Relaxed crystal structures

BaSr4Zn2TiN6 (P4/nmm), relaxed in r2SCAN:
{"group": "P4/nmm", "origin": 2, "cell": {"a": 3.899, "c": 33.601}, "sites": [["N", "2a", 0.75, 0.25, 0], ["Ti", "2c", 0.25, 0.25, 0.0197], ["N", "2c", 0.25, 0.25, 0.0739], ["Sr", "2c", 0.25, 0.25, 0.9221], ["Sr", "2c", 0.25, 0.25, 0.1496], ["N", "2c", 0.25, 0.25, 0.8456], ["Zn", "2c", 0.25, 0.25, 0.7914], ["N", "2c", 0.25, 0.25, 0.7372], ["Sr", "2c", 0.25, 0.25, 0.2686], ["Sr", "2c", 0.25, 0.25, 0.6621], ["N", "2c", 0.25, 0.25, 0.3434], ["Zn", "2c", 0.25, 0.25, 0.3975], ["N", "2c", 0.25, 0.25, 0.4516], ["Ba", "2c", 0.25, 0.25, 0.5373]]}

LiBaSr6Zn2Ti2N9 (P4/nmm), relaxed in r2SCAN:
{"group": "P4/nmm", "origin": 2, "cell": {"a": 3.873, "c": 49.296}, "sites": [["N", "2c", 0.25, 0.25, 0.0276], ["Sr", "2c", 0.25, 0.25, 0.9747], ["Ti", "2c", 0.25, 0.25, 0.0647], ["N", "4f", 0.75, 0.25, 0.0782], ["Ti", "2c", 0.25, 0.25, 0.9082], ["N", "2c", 0.25, 0.25, 0.8712], ["Sr", "2c", 0.25, 0.25, 0.1318], ["N", "2c", 0.25, 0.25, 0.1864], ["Sr", "2c", 0.25, 0.25, 0.8193], ["Li", "2c", 0.25, 0.25, 0.2236], ["N", "2c", 0.25, 0.25, 0.2632], ["Sr", "2c", 0.25, 0.25, 0.7408], ["Zn", "2c", 0.25, 0.25, 0.3003], ["N", "2c", 0.25, 0.25, 0.3372], ["Sr", "2c", 0.25, 0.25, 0.6586], ["N", "2c", 0.25, 0.25, 0.6075], ["Sr", "2c", 0.25, 0.25, 0.3889], ["Zn", "2c", 0.25, 0.25, 0.5706], ["N", "2c", 0.25, 0.25, 0.5337], ["Ba", "2c", 0.25, 0.25, 0.4745]]}

BaSr4Be2TiN6 (P4/nmm), relaxed in PBEsol:
{"group": "P4/nmm", "origin": 2, "cell": {"a": 3.838, "c": 31.565}, "sites": [["N", "2a", 0.75, 0.25, 0], ["Ti", "2c", 0.25, 0.25, 0.0209], ["N", "2c", 0.25, 0.25, 0.0787], ["Sr", "2c", 0.25, 0.25, 0.9169], ["Sr", "2c", 0.25, 0.25, 0.1587], ["N", "2c", 0.25, 0.25, 0.835], ["Be", "2c", 0.25, 0.25, 0.786], ["N", "2c", 0.25, 0.25, 0.7369], ["Sr", "2c", 0.25, 0.25, 0.2704], ["Sr", "2c", 0.25, 0.25, 0.6567], ["N", "2c", 0.25, 0.25, 0.3502], ["Be", "2c", 0.25, 0.25, 0.399], ["N", "2c", 0.25, 0.25, 0.4479], ["Ba", "2c", 0.25, 0.25, 0.5391]]}

BaSr4Zn2HfN6 (P4/nmm), relaxed in PBEsol:
{"group": "P4/nmm", "origin": 2, "cell": {"a": 3.926, "c": 33.813}, "sites": [["N", "2a", 0.75, 0.25, 0], ["Hf", "2c", 0.25, 0.25, 0.0235], ["N", "2c", 0.25, 0.25, 0.0827], ["Sr", "2c", 0.25, 0.25, 0.9112], ["Sr", "2c", 0.25, 0.25, 0.1572], ["N", "2c", 0.25, 0.25, 0.838], ["Zn", "2c", 0.25, 0.25, 0.7842], ["N", "2c", 0.25, 0.25, 0.7305], ["Sr", "2c", 0.25, 0.25, 0.2745], ["Sr", "2c", 0.25, 0.25, 0.6575], ["N", "2c", 0.25, 0.25, 0.3474], ["Zn", "2c", 0.25, 0.25, 0.401], ["N", "2c", 0.25, 0.25, 0.4547], ["Ba", "2c", 0.25, 0.25, 0.5361]]}

BaSr4ZnBeTiN6 (P4/nmm), relaxed in r2SCAN:
{"group": "P4/nmm", "origin": 2, "cell": {"a": 3.885, "c": 32.72}, "sites": [["N", "2a", 0.75, 0.25, 0], ["Ti", "2c", 0.25, 0.25, 0.0203], ["N", "2c", 0.25, 0.25, 0.076], ["Sr", "2c", 0.25, 0.25, 0.9196], ["Sr", "2c", 0.25, 0.25, 0.1536], ["N", "2c", 0.25, 0.25, 0.8398], ["Be", "2c", 0.25, 0.25, 0.7927], ["N", "2c", 0.25, 0.25, 0.7455], ["Sr", "2c", 0.25, 0.25, 0.262], ["Sr", "2c", 0.25, 0.25, 0.6672], ["N", "2c", 0.25, 0.25, 0.3387], ["Zn", "2c", 0.25, 0.25, 0.3942], ["N", "2c", 0.25, 0.25, 0.4498], ["Ba", "2c", 0.25, 0.25, 0.5384]]}

BaSr9Be4Ti2N12 (P4/nmm), relaxed in r2SCAN:
{"group": "P4/nmm", "origin": 2, "cell": {"a": 3.855, "c": 63.176}, "sites": [["N", "2c", 0.25, 0.25, 0.0222], ["Sr", "2c", 0.25, 0.25, 0.9817], ["Be", "2c", 0.25, 0.25, 0.0466], ["N", "2c", 0.25, 0.25, 0.071], ["Sr", "2c", 0.25, 0.25, 0.925], ["N", "2c", 0.25, 0.25, 0.8844], ["Sr", "2c", 0.25, 0.25, 0.1115], ["Be", "2c", 0.25, 0.25, 0.86], ["N", "2c", 0.25, 0.25, 0.8356], ["Sr", "2c", 0.25, 0.25, 0.1678], ["N", "2c", 0.25, 0.25, 0.2083], ["Sr", "2c", 0.25, 0.25, 0.7942], ["Ti", "2c", 0.25, 0.25, 0.2372], ["N", "4f", 0.75, 0.25, 0.2478], ["Ti", "2c", 0.25, 0.25, 0.7416], ["N", "2c", 0.25, 0.25, 0.7126], ["Sr", "2c", 0.25, 0.25, 0.2898], ["Sr", "2c", 0.25, 0.25, 0.6722], ["N", "2c", 0.25, 0.25, 0.3313], ["Be", "2c", 0.25, 0.25, 0.3557], ["N", "2c", 0.25, 0.25, 0.3801], ["Sr", "2c", 0.25, 0.25, 0.6159], ["N", "2c", 0.25, 0.25, 0.5755], ["Sr", "2c", 0.25, 0.25, 0.4207], ["Be", "2c", 0.25, 0.25, 0.5513], ["N", "2c", 0.25, 0.25, 0.5269], ["Ba", "2c", 0.25, 0.25, 0.48]]}

BaSr8CaBe4Ti2N12 (P4/nmm), relaxed in r2SCAN:
{"group": "P4/nmm", "origin": 2, "cell": {"a": 3.837, "c": 63.001}, "sites": [["N", "2c", 0.25, 0.25, 0.0224], ["Sr", "2c", 0.25, 0.25, 0.9816], ["Be", "2c", 0.25, 0.25, 0.0468], ["N", "2c", 0.25, 0.25, 0.0713], ["Sr", "2c", 0.25, 0.25, 0.9246], ["N", "2c", 0.25, 0.25, 0.8838], ["Sr", "2c", 0.25, 0.25, 0.112], ["Be", "2c", 0.25, 0.25, 0.8593], ["N", "2c", 0.25, 0.25, 0.8349], ["Sr", "2c", 0.25, 0.25, 0.1677], ["N", "2c", 0.25, 0.25, 0.2066], ["Ca", "2c", 0.25, 0.25, 0.796], ["Ti", "2c", 0.25, 0.25, 0.2356], ["N", "4f", 0.75, 0.25, 0.2464], ["Ti", "2c", 0.25, 0.25, 0.743], ["N", "2c", 0.25, 0.25, 0.7139], ["Sr", "2c", 0.25, 0.25, 0.2886], ["Sr", "2c", 0.25, 0.25, 0.6732], ["N", "2c", 0.25, 0.25, 0.3303], ["Be", "2c", 0.25, 0.25, 0.3548], ["N", "2c", 0.25, 0.25, 0.3792], ["Sr", "2c", 0.25, 0.25, 0.6167], ["N", "2c", 0.25, 0.25, 0.5761], ["Sr", "2c", 0.25, 0.25, 0.4201], ["Be", "2c", 0.25, 0.25, 0.5517], ["N", "2c", 0.25, 0.25, 0.5273], ["Ba", "2c", 0.25, 0.25, 0.4799]]}

BaSr9Be4Ti2N12 (P21/m), relaxed in r2SCAN:
{"group": "P2_1/m", "cell": {"a": 7.727, "b": 3.858, "c": 31.471, "beta": 90.01}, "sites": [["N", "2e", 0.375, 0.25, 0.0001], ["N", "2e", 0.875, 0.25, 0.0001], ["Ti", "2e", 0.125, 0.25, 0.0213], ["Ti", "2e", 0.625, 0.25, 0.0213], ["N", "2e", 0.1251, 0.25, 0.0793], ["N", "2e", 0.625, 0.25, 0.0793], ["Sr", "2e", 0.125, 0.25, 0.9159], ["Sr", "2e", 0.6249, 0.25, 0.9159], ["Sr", "2e", 0.1251, 0.25, 0.1604], ["Sr", "2e", 0.6251, 0.25, 0.1604], ["N", "2e", 0.1248, 0.25, 0.8328], ["N", "2e", 0.6249, 0.25, 0.8327], ["Be", "2e", 0.1251, 0.25, 0.7838], ["Be", "2e", 0.6246, 0.25, 0.7838], ["N", "2e", 0.1253, 0.25, 0.7348], ["N", "2e", 0.6244, 0.25, 0.7347], ["Sr", "2e", 0.1254, 0.25, 0.2732], ["Sr", "2e", 0.625, 0.25, 0.2735], ["Sr", "2e", 0.1244, 0.25, 0.6536], ["Sr", "2e", 0.625, 0.25, 0.6533], ["N", "2e", 0.1248, 0.25, 0.3541], ["N", "2e", 0.6254, 0.25, 0.3549], ["Be", "2e", 0.1342, 0.25, 0.403], ["Be", "2e", 0.6175, 0.25, 0.4038], ["N", "2e", 0.1404, 0.25, 0.4518], ["N", "2e", 0.6143, 0.25, 0.4527], ["Ba", "2e", 0.1263, 0.25, 0.5389], ["Sr", "2e", 0.622, 0.25, 0.5375]]}
